Relaxed structures: I41/amd ScVO4(101) on Pa-3 MgSe2(110)

2 cells of ScVO4(101) on 1 of MgSe2(110), with [010] along [001]; the film is strained by −0.2% and −4.9% in the plane and +4.0% along its normal. The learned potential PET-MAD placed the film on the substrate, for up to three pairs of terminations. DFT then relaxed up to 6 Å on each side of the interface, with the rest of the substrate held and the rest of the film rigid, and the same atoms of each slab alone.

The interface (16 Mg, 64 O, 16 Sc, 32 Se and 16 V atoms), relaxed in r2SCAN+rVV10:
144
Lattice="6.4411 0 0 0 9.1091 0 0 0 50.4" pbc="T T F"
Se 5.458 2.262 6.865
Se 5.722 5.902 7.803
Se 0.795 7.771 7.868
Mg 3.246 2.304 8.209
Mg 3.304 6.923 8.286
Se 0.571 2.331 8.689
Se 3.967 0.098 9.276
Mg 6.397 4.597 10.073
Mg 0.112 9.101 10.119
Se 2.466 5.49 10.242
Se 3.917 3.616 10.316
Se 2.553 9.108 11.215
Se 5.768 6.844 11.48
Se 5.755 1.307 12.473
Mg 3.22 2.277 12.473
Se 0.686 3.248 12.473
Mg 3.22 6.832 12.473
Se 0.686 6.832 13.444
Se 3.907 4.554 13.78
Mg 0 0 14.75
Se 2.534 0.97 14.75
Mg 0 4.554 14.75
Se 3.907 8.139 14.75
Se 2.534 4.554 15.721
Se 5.755 2.277 16.057
Mg 3.22 2.277 17.028
Se 5.755 5.862 17.028
Mg 3.22 6.832 17.028
Se 0.686 7.802 17.028
Se 0.686 2.277 17.998
Se 3.907 0 18.335
Mg 6.439 0.025 19.327
Se 3.91 3.568 19.295
Mg 6.424 4.569 19.312
Se 2.525 5.498 19.291
Se 2.534 -0.001 20.274
Se 5.768 6.877 20.551
Mg 3.275 6.808 21.518
Mg 3.251 2.252 21.573
Se 0.696 3.246 21.616
Se 5.822 1.268 21.718
Se 0.683 6.635 22.534
Se 3.933 4.546 22.848
Se 4.07 8.291 23.721
Se 2.609 1.064 23.854
Mg 6.367 4.385 23.893
Mg 0.305 8.874 23.874
Se 2.424 5.153 24.553
O 6.278 3.51 25.766
O 0.25 8.235 25.853
Sc 4.761 7.748 26.328
Sc 1.762 3.221 26.401
O 3.738 3.334 26.521
O 4.896 5.765 26.509
O 2.806 7.971 26.609
O 4.792 0.806 26.767
O 1.419 5.4 26.876
O 1.607 1.296 26.956
V 5.093 4.15 26.952
V 1.437 8.745 27.082
V 4.809 0.62 28.395
O 1.667 3.461 28.526
V 1.62 5.192 28.493
O 4.93 7.993 28.466
O 5.1 4.111 28.707
O 1.365 8.574 28.819
O 6.069 1.534 29.128
O 2.959 6.047 29.122
O 3.52 1.419 29.192
O 0.384 6.032 29.313
Sc 1.575 1.697 29.716
Sc 4.869 6.291 29.778
Sc 4.848 2.813 30.425
Sc 1.625 7.362 30.51
O 0.35 3.031 31.09
O 2.893 3.025 31.087
O 3.59 7.591 31.064
O 6.122 7.563 31.145
O 1.626 0.382 31.322
O 4.827 4.92 31.314
O 4.88 0.943 31.646
O 1.66 5.497 31.646
V 1.63 3.849 31.897
V 4.85 8.404 31.897
V 1.635 0.232 33.038
V 4.856 4.786 33.038
O 4.825 3.136 33.283
O 1.604 7.691 33.283
O 1.618 3.663 33.61
O 4.838 8.218 33.61
O 2.891 1.077 33.843
O 6.112 5.632 33.843
O 0.376 1.04 33.861
O 3.597 5.595 33.861
Sc 4.85 1.301 34.419
Sc 1.63 5.855 34.419
Sc 1.633 2.318 35.24
Sc 4.854 6.872 35.24
O 3.592 2.544 35.815
O 6.107 2.573 35.797
O 0.372 7.099 35.815
O 2.887 7.127 35.797
O 1.644 4.509 36.049
O 4.864 9.064 36.049
O 1.66 0.48 36.369
O 4.88 5.034 36.369
V 4.85 3.386 36.62
V 1.63 7.94 36.62
V 1.635 4.323 37.761
V 4.856 8.877 37.761
O 1.604 2.673 38.005
O 4.825 7.227 38.005
O 4.838 3.2 38.332
O 1.618 7.755 38.332
O 3.58 0.59 38.556
O 6.131 0.581 38.565
O 0.359 5.144 38.556
O 2.91 5.135 38.565
Sc 1.634 0.759 39.246
Sc 4.854 5.314 39.246
Sc 4.852 1.892 39.889
Sc 1.631 6.447 39.889
O 0.345 2.079 40.512
O 2.918 2.075 40.513
O 3.565 6.633 40.512
O 6.138 6.629 40.513
O 4.856 4.076 40.968
O 1.635 8.63 40.968
O 4.854 0.133 41.105
O 1.634 4.688 41.105
V 1.631 2.945 41.233
V 4.852 7.499 41.233
V 4.854 4.039 42.751
V 1.633 8.594 42.751
O 1.63 2.817 42.858
O 4.851 7.371 42.858
Sc 4.854 0.452 43.139
O 4.85 2.403 43.127
Sc 1.633 5.006 43.139
O 1.629 6.958 43.127
O 0.318 0.181 43.529
O 2.946 0.18 43.533
O 3.539 4.736 43.529
O 6.166 4.734 43.533

The strained slab of I41/amd ScVO4(101) alone (64 O, 16 Sc and 16 V atoms), relaxed in r2SCAN+rVV10:
96
Lattice="6.4411 0 0 0 9.1091 0 0 0 30.72" pbc="T T F"
O 3.525 3.48 6.673
O 6.143 3.468 6.683
O 0.304 8.034 6.673
O 2.922 8.022 6.683
Sc 1.615 3.208 7.027
Sc 4.835 7.763 7.027
O 1.622 1.261 7.168
O 4.843 5.815 7.168
O 4.828 0.839 7.339
O 1.608 5.393 7.339
V 4.834 4.16 7.477
V 1.613 8.715 7.477
V 4.838 0.69 8.963
V 1.617 5.245 8.963
O 1.624 3.502 9.075
O 4.844 8.056 9.076
O 4.828 4.079 9.249
O 1.607 8.634 9.249
O 3.545 1.53 9.704
O 6.127 1.547 9.692
O 0.324 6.084 9.704
O 2.906 6.101 9.692
Sc 1.614 1.745 10.304
Sc 4.835 6.3 10.304
Sc 4.833 2.862 10.965
Sc 1.612 7.417 10.965
O 2.884 3.035 11.642
O 0.34 3.065 11.633
O 3.56 7.62 11.633
O 6.104 7.589 11.642
O 1.605 0.394 11.847
O 4.825 4.949 11.847
O 4.868 0.974 12.179
O 1.648 5.528 12.179
V 1.618 3.88 12.43
V 4.838 8.434 12.43
V 1.623 0.262 13.571
V 4.844 4.817 13.571
O 4.812 3.167 13.816
O 1.592 7.721 13.816
O 1.605 3.694 14.143
O 4.826 8.248 14.143
O 0.364 1.071 14.394
O 2.879 1.108 14.376
O 3.585 5.625 14.394
O 6.1 5.662 14.376
Sc 4.838 1.331 14.952
Sc 1.617 5.886 14.952
Sc 1.621 2.348 15.773
Sc 4.841 6.903 15.773
O 3.58 2.575 16.348
O 6.095 2.603 16.33
O 0.36 7.129 16.348
O 2.875 7.158 16.33
O 1.631 4.54 16.582
O 4.852 9.094 16.582
O 1.648 0.51 16.902
O 4.868 5.065 16.902
V 4.838 3.416 17.153
V 1.618 7.971 17.153
V 1.623 4.354 18.294
V 4.844 8.908 18.294
O 1.592 2.703 18.538
O 4.812 7.258 18.538
O 4.826 3.23 18.865
O 1.605 7.785 18.865
O 3.568 0.621 19.089
O 6.118 0.611 19.098
O 0.347 5.175 19.089
O 2.898 5.166 19.098
Sc 1.621 0.79 19.779
Sc 4.842 5.344 19.779
Sc 4.84 1.923 20.422
Sc 1.619 6.478 20.422
O 0.332 2.11 21.045
O 2.906 2.106 21.046
O 3.553 6.664 21.045
O 6.126 6.66 21.046
O 4.843 4.106 21.501
O 1.623 8.661 21.501
O 4.842 0.164 21.638
O 1.621 4.718 21.638
V 1.619 2.975 21.766
V 4.84 7.53 21.766
V 4.842 4.07 23.284
V 1.621 8.624 23.284
O 1.618 2.847 23.391
O 4.838 7.402 23.391
Sc 4.841 0.482 23.672
O 4.838 2.434 23.66
Sc 1.621 5.037 23.672
O 1.617 6.988 23.66
O 0.306 0.212 24.062
O 2.933 0.21 24.066
O 3.527 4.766 24.062
O 6.154 4.765 24.066
